Relaxed structures from a DFT study of Cr(CO)6 adsorbed on hydroxylated monoclinic ZrO2(-111), with 4.5 bridging OH per nm²

They can include metastable forms and reference structures, such as a clean host or a free molecule. Learned potentials proposed many of the starting structures, and made any amorphous part.

A slab (C6CrH12O84Zr36), relaxed in r2SCAN+rVV10 with the first 45 atoms held:
139
Lattice="11.9703 0 0 -4.9808 11.1149 0 0 0 31" pbc="T T F"
H 0.136 2.003 5.001
H 6.455 5.707 5.001
H 0.808 9.414 5
H 7.439 2.711 5.131
H 1.79 6.416 5.131
H -3.862 10.115 5.135
O -0.314 2.757 5.399
O 6.005 6.461 5.4
O 0.357 10.167 5.4
O 7.946 3.331 5.665
O 2.297 7.037 5.664
O -3.355 10.739 5.665
O 10.665 0.424 6.316
O 5.014 4.129 6.315
O -0.636 7.834 6.316
O 4.149 0.677 6.63
O 8.146 0.699 6.563
Zr 9.684 2.355 6.648
O -1.501 4.382 6.631
O 2.496 4.404 6.561
Zr 4.033 6.059 6.648
O -3.155 8.109 6.562
O 4.819 8.087 6.63
Zr -1.617 9.764 6.647
Zr 3.741 2.632 7.046
Zr -1.91 6.337 7.046
Zr 4.411 10.042 7.046
Zr 6.226 0.108 7.101
Zr 0.575 3.813 7.1
Zr 6.894 7.518 7.101
O 1.75 2.014 7.175
O 8.07 5.719 7.178
O 2.42 9.424 7.178
Zr 0.501 0.4 7.405
Zr 6.821 4.106 7.405
Zr 1.17 7.811 7.405
O 5.89 2.14 7.743
O 0.24 5.845 7.743
O 6.559 9.55 7.743
O -0.659 2.231 8.026
O 5.661 5.936 8.027
O 0.011 9.641 8.027
O 8.57 3.07 8.241
O 2.919 6.775 8.241
O -2.731 10.48 8.24
O 3.799 3.014 8.987
O -1.854 6.719 8.99
O 4.467 10.423 8.987
O 6.686 0.196 9.318
O 1.034 3.901 9.318
O 7.357 7.604 9.319
O 0.242 0.314 9.545
O 6.563 4.021 9.546
O 0.91 7.726 9.546
Zr 5.563 2.031 9.844
Zr 6.233 9.439 9.844
Zr -0.093 5.739 9.851
O 4.246 0.464 10.009
O -1.405 4.169 10.012
O 4.917 7.873 10.01
Zr -0.282 2.34 10.167
Zr 6.039 6.046 10.172
Zr 0.386 9.751 10.17
Zr 8.62 3.558 10.263
Zr 2.97 7.262 10.259
Zr -2.68 10.966 10.26
O 9.742 1.726 10.418
O 4.094 5.431 10.419
O -1.557 9.137 10.423
Zr 8.425 0.16 10.584
Zr 2.776 3.865 10.581
Zr -2.87 7.565 10.593
O 1.779 1.875 10.878
O 8.097 5.581 10.891
O 2.445 9.286 10.883
O 7.303 1.995 11.113
O 1.656 5.7 11.106
O -3.997 9.402 11.111
O 4.543 2.882 11.44
O 5.205 10.287 11.438
O -1.111 6.587 11.452
O -0.226 2.829 12.191
O 6.094 6.54 12.2
O 0.445 10.256 12.197
O 8.996 3.661 12.396
O 3.35 7.366 12.392
O -2.304 11.075 12.396
O 8.096 0.047 12.69
O 2.448 3.752 12.682
O -3.201 7.46 12.701
Zr 1.526 1.781 13.015
Zr 7.848 5.488 13.03
Zr 2.199 9.187 13.019
O 0.263 0.181 13.236
O 0.937 7.588 13.231
Zr 7.769 2.086 13.328
O 6.591 3.884 13.265
Zr 2.111 5.787 13.315
Zr -3.545 9.498 13.319
Zr 4.602 3.261 13.378
Zr -1.047 6.971 13.407
Zr 5.267 10.669 13.375
O 9.84 1.514 13.795
Zr -1.347 3.542 13.78
O 0.195 5.176 13.824
O 4.185 5.22 13.8
Zr 4.966 7.244 13.789
O -1.469 8.946 13.809
Zr -0.679 10.961 13.781
O 5.846 1.488 13.864
O 6.507 8.905 13.859
O 3.324 1.765 14.11
O -2.326 5.464 14.122
O 3.99 9.17 14.118
O 0.396 2.558 14.763
O 6.712 6.277 14.769
O 1.066 9.955 14.769
O 8.651 3.135 15.034
O 2.98 6.845 15.026
O -2.71 10.554 15.035
H 0.911 3.193 15.272
H 7.205 6.92 15.292
H 1.571 10.615 15.258
H 1.797 0.198 15.396
H 8.195 3.887 15.428
H 2.526 7.604 15.408
O -0.421 7.189 15.924
O 4.454 0.315 16.85
C -0.695 7.846 16.826
O 7.948 8.61 17.108
C -0.831 10.46 17.375
C -2.983 8.758 17.558
Cr -1.237 8.859 18.3
C 0.534 8.871 18.979
C -1.571 7.267 19.275
O 1.607 8.868 19.367
C -1.881 9.886 19.768
O -1.76 6.308 19.863
O -2.275 10.503 20.643

A slab (C6CrH12O84Zr36), relaxed in r2SCAN+rVV10 with the first 45 atoms held:
139
Lattice="11.9703 0 0 -4.9808 11.1149 0 0 0 31" pbc="T T F"
H 0.136 2.003 5.001
H 6.455 5.707 5.001
H 0.808 9.414 5
H 7.439 2.711 5.131
H 1.79 6.416 5.131
H -3.862 10.115 5.135
O -0.314 2.757 5.399
O 6.005 6.461 5.4
O 0.357 10.167 5.4
O 7.946 3.331 5.665
O 2.297 7.037 5.664
O -3.355 10.739 5.665
O 10.665 0.424 6.316
O 5.014 4.129 6.315
O -0.636 7.834 6.316
O 4.149 0.677 6.63
O 8.146 0.699 6.563
Zr 9.684 2.355 6.648
O -1.501 4.382 6.631
O 2.496 4.404 6.561
Zr 4.033 6.059 6.648
O -3.155 8.109 6.562
O 4.819 8.087 6.63
Zr -1.617 9.764 6.647
Zr 3.741 2.632 7.046
Zr -1.91 6.337 7.046
Zr 4.411 10.042 7.046
Zr 6.226 0.108 7.101
Zr 0.575 3.813 7.1
Zr 6.894 7.518 7.101
O 1.75 2.014 7.175
O 8.07 5.719 7.178
O 2.42 9.424 7.178
Zr 0.501 0.4 7.405
Zr 6.821 4.106 7.405
Zr 1.17 7.811 7.405
O 5.89 2.14 7.743
O 0.24 5.845 7.743
O 6.559 9.55 7.743
O -0.659 2.231 8.026
O 5.661 5.936 8.027
O 0.011 9.641 8.027
O 8.57 3.07 8.241
O 2.919 6.775 8.241
O -2.731 10.48 8.24
O 3.796 3.013 8.987
O -1.852 6.718 8.987
O 4.466 10.424 8.991
O 6.687 0.194 9.32
O 1.035 3.901 9.317
O 7.353 7.606 9.318
O 0.241 0.316 9.545
O 6.561 4.018 9.546
O 0.912 7.726 9.546
Zr 5.562 2.029 9.843
Zr -0.088 5.736 9.844
Zr 6.227 9.444 9.851
O 4.247 0.463 10.01
O -1.404 4.169 10.01
O 4.914 7.874 10.012
Zr -0.284 2.34 10.17
Zr 6.037 6.045 10.168
Zr 0.388 9.751 10.171
Zr 8.62 3.556 10.26
Zr 2.968 7.262 10.263
Zr -2.681 10.967 10.259
O 9.743 1.726 10.423
O 4.09 5.431 10.418
O -1.558 9.136 10.419
Zr 8.43 0.155 10.593
Zr 2.774 3.865 10.584
Zr -2.875 7.57 10.581
O 1.773 1.876 10.883
O 8.098 5.579 10.878
O 2.446 9.286 10.891
O 7.303 1.992 11.111
O 1.651 5.7 11.113
O -3.996 9.405 11.106
O 4.534 2.878 11.437
O -1.108 6.587 11.44
O 5.208 10.292 11.453
O -0.228 2.844 12.199
O 6.093 6.533 12.191
O 0.443 10.244 12.199
O 8.996 3.663 12.396
O 3.345 7.366 12.397
O -2.302 11.071 12.392
O 8.099 0.05 12.701
O 2.443 3.752 12.69
O -3.204 7.456 12.682
Zr 1.527 1.777 13.021
Zr 7.845 5.485 13.015
Zr 2.196 9.193 13.031
O 0.266 0.177 13.233
O 6.581 3.885 13.236
Zr 7.753 2.087 13.319
Zr 2.117 5.79 13.329
O 0.939 7.588 13.264
Zr -3.541 9.492 13.315
Zr 4.595 3.259 13.374
Zr -1.05 6.966 13.378
Zr 5.272 10.675 13.407
O 9.827 1.533 13.817
Zr -1.35 3.55 13.783
O 4.188 5.219 13.795
Zr 4.972 7.247 13.78
O -1.467 8.924 13.798
O 6.513 8.88 13.824
Zr -0.685 10.949 13.787
O 5.833 1.495 13.853
O 0.194 5.192 13.866
O 3.318 1.761 14.12
O -2.328 5.469 14.111
O 3.993 9.17 14.125
O 0.392 2.546 14.771
O 6.715 6.261 14.764
O 1.058 9.981 14.767
O 8.588 3.151 15.033
O 3 6.84 15.034
O -2.67 10.548 15.026
H 0.896 3.201 15.266
H 7.23 6.896 15.274
H 1.546 10.619 15.299
H 1.856 0.191 15.41
H 8.118 3.913 15.391
H 2.544 7.593 15.429
O 5.924 10.879 15.939
C 10.564 0.392 16.839
O 7.214 1.097 16.911
O -1.241 3.954 16.916
C 8.222 1.261 17.424
C 10.382 2.983 17.41
Cr 9.906 1.372 18.288
C -0.36 1.38 19.122
C 4.524 10.879 19.207
O 0.67 1.373 19.612
C 9.133 2.384 19.704
O 4.29 9.907 19.758
O 8.658 2.992 20.544

A slab (C6CrH12O84Zr36), relaxed in r2SCAN+rVV10 with the first 45 atoms held:
139
Lattice="11.9703 0 0 -4.9808 11.1149 0 0 0 31" pbc="T T F"
H 0.136 2.003 5.001
H 6.455 5.707 5.001
H 0.808 9.414 5
H 7.439 2.711 5.131
H 1.79 6.416 5.131
H -3.862 10.115 5.135
O -0.314 2.757 5.399
O 6.005 6.461 5.4
O 0.357 10.167 5.4
O 7.946 3.331 5.665
O 2.297 7.037 5.664
O -3.355 10.739 5.665
O 10.665 0.424 6.316
O 5.014 4.129 6.315
O -0.636 7.834 6.316
O 4.149 0.677 6.63
O 8.146 0.699 6.563
Zr 9.684 2.355 6.648
O -1.501 4.382 6.631
O 2.496 4.404 6.561
Zr 4.033 6.059 6.648
O -3.155 8.109 6.562
O 4.819 8.087 6.63
Zr -1.617 9.764 6.647
Zr 3.741 2.632 7.046
Zr -1.91 6.337 7.046
Zr 4.411 10.042 7.046
Zr 6.226 0.108 7.101
Zr 0.575 3.813 7.1
Zr 6.894 7.518 7.101
O 1.75 2.014 7.175
O 8.07 5.719 7.178
O 2.42 9.424 7.178
Zr 0.501 0.4 7.405
Zr 6.821 4.106 7.405
Zr 1.17 7.811 7.405
O 5.89 2.14 7.743
O 0.24 5.845 7.743
O 6.559 9.55 7.743
O -0.659 2.231 8.026
O 5.661 5.936 8.027
O 0.011 9.641 8.027
O 8.57 3.07 8.241
O 2.919 6.775 8.241
O -2.731 10.48 8.24
O 3.796 3.009 8.99
O -1.844 6.723 8.984
O 4.466 10.434 8.985
O 6.685 0.198 9.319
O 1.037 3.898 9.321
O 7.348 7.606 9.31
O 0.244 0.318 9.547
O 6.561 4.02 9.545
O 0.908 7.724 9.544
Zr 5.564 2.034 9.845
Zr 6.212 9.448 9.848
Zr -0.087 5.733 9.852
O 4.247 0.464 10.014
O -1.406 4.173 9.999
O 4.911 7.87 10.003
Zr -0.281 2.339 10.181
Zr 6.034 6.046 10.166
Zr 0.392 9.748 10.157
Zr 8.621 3.564 10.259
Zr 2.967 7.256 10.259
Zr -2.677 10.977 10.267
O 9.746 1.732 10.429
O 4.09 5.427 10.418
O -1.553 9.142 10.437
Zr 8.432 0.159 10.594
Zr 2.772 3.86 10.593
Zr -2.872 7.561 10.558
O 1.785 1.873 10.896
O 8.093 5.592 10.873
O 2.446 9.284 10.873
O 7.308 1.999 11.113
O 1.649 5.698 11.114
O -3.995 9.397 11.083
O 4.543 2.881 11.445
O -1.11 6.596 11.449
O 5.174 10.267 11.445
O -0.209 2.895 12.188
O 6.094 6.543 12.195
O 0.46 10.259 12.19
O 8.993 3.7 12.386
O 3.338 7.355 12.389
O -2.295 11.059 12.432
O 8.091 0.049 12.703
O 2.443 3.755 12.697
O -3.193 7.479 12.66
O 0.225 0.187 13.042
Zr 1.515 1.776 13.043
Zr 7.837 5.497 13.025
Zr 2.231 9.177 13.014
O 6.586 3.886 13.248
O 0.916 7.615 13.239
Zr -3.589 9.48 13.228
Zr 7.784 2.107 13.312
Zr 2.097 5.794 13.33
Zr 4.593 3.269 13.383
Zr -1.069 7.021 13.39
Zr 5.261 10.701 13.406
O 9.835 1.565 13.713
Zr -1.342 3.589 13.771
O 4.179 5.224 13.795
Zr 4.971 7.246 13.787
O 6.508 8.906 13.809
Zr -0.591 10.978 13.756
O 5.855 1.494 13.866
O 0.168 5.242 13.862
O -1.547 8.995 13.931
O 3.333 1.744 14.096
O -2.336 5.512 14.111
O 4.002 9.155 14.104
O 0.356 2.551 14.736
O 6.703 6.271 14.747
O 1.125 9.963 14.745
O 8.675 3.159 15.018
O 2.978 6.853 15.019
O -3.22 10.667 15.064
H 1.648 10.572 15.276
H 8.227 3.897 15.447
H 7.194 6.768 15.412
H 2.526 7.599 15.43
H 0.831 2.966 15.464
O 5.713 10.926 15.943
C -2.769 10.748 16.221
O -1.398 10.911 16.173
C 6.577 10.854 16.709
O 7.964 7.757 17.119
H -1.025 10.964 17.062
C 7.975 8.85 17.486
O 1.33 2.576 17.748
C 1.207 1.439 17.861
Cr -3.951 10.68 17.876
C -2.487 10.461 19.05
C 6.855 10.607 19.352
O -1.602 10.324 19.768
O 6.142 10.557 20.249

A slab (C6CrH12O84Zr36), relaxed in r2SCAN+rVV10 with the first 45 atoms held:
139
Lattice="11.9703 0 0 -4.9808 11.1149 0 0 0 31" pbc="T T F"
H 0.136 2.003 5.001
H 6.455 5.707 5.001
H 0.808 9.414 5
H 7.439 2.711 5.131
H 1.79 6.416 5.131
H -3.862 10.115 5.135
O -0.314 2.757 5.399
O 6.005 6.461 5.4
O 0.357 10.167 5.4
O 7.946 3.331 5.665
O 2.297 7.037 5.664
O -3.355 10.739 5.665
O 10.665 0.424 6.316
O 5.014 4.129 6.315
O -0.636 7.834 6.316
O 4.149 0.677 6.63
O 8.146 0.699 6.563
Zr 9.684 2.355 6.648
O -1.501 4.382 6.631
O 2.496 4.404 6.561
Zr 4.033 6.059 6.648
O -3.155 8.109 6.562
O 4.819 8.087 6.63
Zr -1.617 9.764 6.647
Zr 3.741 2.632 7.046
Zr -1.91 6.337 7.046
Zr 4.411 10.042 7.046
Zr 6.226 0.108 7.101
Zr 0.575 3.813 7.1
Zr 6.894 7.518 7.101
O 1.75 2.014 7.175
O 8.07 5.719 7.178
O 2.42 9.424 7.178
Zr 0.501 0.4 7.405
Zr 6.821 4.106 7.405
Zr 1.17 7.811 7.405
O 5.89 2.14 7.743
O 0.24 5.845 7.743
O 6.559 9.55 7.743
O -0.659 2.231 8.026
O 5.661 5.936 8.027
O 0.011 9.641 8.027
O 8.57 3.07 8.241
O 2.919 6.775 8.241
O -2.731 10.48 8.24
O 3.799 3.014 8.987
O -1.854 6.719 8.99
O 4.466 10.423 8.987
O 6.685 0.196 9.318
O 1.033 3.901 9.318
O 7.357 7.604 9.319
O 0.241 0.313 9.545
O 6.563 4.021 9.546
O 0.91 7.726 9.546
Zr 5.563 2.031 9.844
Zr 6.231 9.439 9.843
Zr -0.093 5.739 9.851
O 4.246 0.464 10.01
O -1.406 4.169 10.012
O 4.916 7.873 10.009
Zr -0.283 2.34 10.167
Zr 6.038 6.046 10.172
Zr 0.385 9.75 10.17
Zr 8.619 3.558 10.263
Zr 2.969 7.263 10.26
Zr -2.681 10.966 10.26
O 9.741 1.726 10.419
O 4.093 5.431 10.419
O -1.558 9.136 10.423
Zr 8.424 0.16 10.583
Zr 2.775 3.865 10.581
Zr -2.871 7.565 10.592
O 1.779 1.874 10.878
O 8.096 5.581 10.891
O 2.443 9.286 10.883
O 7.302 1.996 11.113
O 1.655 5.7 11.106
O -3.998 9.402 11.11
O 4.543 2.882 11.44
O 5.202 10.287 11.436
O -1.111 6.588 11.453
O -0.227 2.83 12.191
O 6.093 6.54 12.2
O 0.441 10.254 12.2
O 8.996 3.663 12.397
O 3.348 7.367 12.392
O -2.304 11.073 12.396
O 8.094 0.048 12.69
O 2.446 3.752 12.682
O -3.201 7.461 12.7
Zr 1.526 1.78 13.014
Zr 7.846 5.489 13.031
Zr 2.196 9.188 13.02
O 0.259 0.181 13.231
O 0.936 7.588 13.233
Zr 7.768 2.086 13.329
O 6.59 3.884 13.263
Zr 2.11 5.787 13.315
Zr -3.549 9.498 13.319
Zr 4.601 3.261 13.378
Zr -1.048 6.971 13.408
Zr 5.263 10.67 13.374
O 9.838 1.515 13.795
Zr -1.348 3.543 13.78
O 0.193 5.176 13.825
O 4.183 5.219 13.798
Zr 4.965 7.245 13.788
O -1.474 8.944 13.822
Zr -0.681 10.96 13.783
O 5.845 1.488 13.866
O 6.502 8.906 13.852
O 3.323 1.765 14.11
O -2.327 5.466 14.125
O 3.988 9.171 14.12
O 0.396 2.556 14.763
O 6.708 6.276 14.767
O 1.063 9.956 14.77
O 8.65 3.136 15.034
O 2.981 6.843 15.026
O -2.72 10.564 15.031
H 0.911 3.189 15.273
H 7.197 6.913 15.3
H 1.567 10.612 15.265
H 1.787 0.21 15.388
H 8.194 3.888 15.429
H 2.526 7.601 15.41
O -0.384 7.181 15.949
C -0.725 7.818 16.843
O 4.412 0.266 16.877
O 7.898 8.488 16.883
C -3.07 8.673 17.401
C -0.919 10.415 17.381
Cr -1.395 8.815 18.276
C 0.301 8.851 19.128
C -1.79 7.219 19.22
O 1.325 8.862 19.629
C -2.195 9.844 19.665
O -2.019 6.255 19.788
O -2.688 10.463 20.485
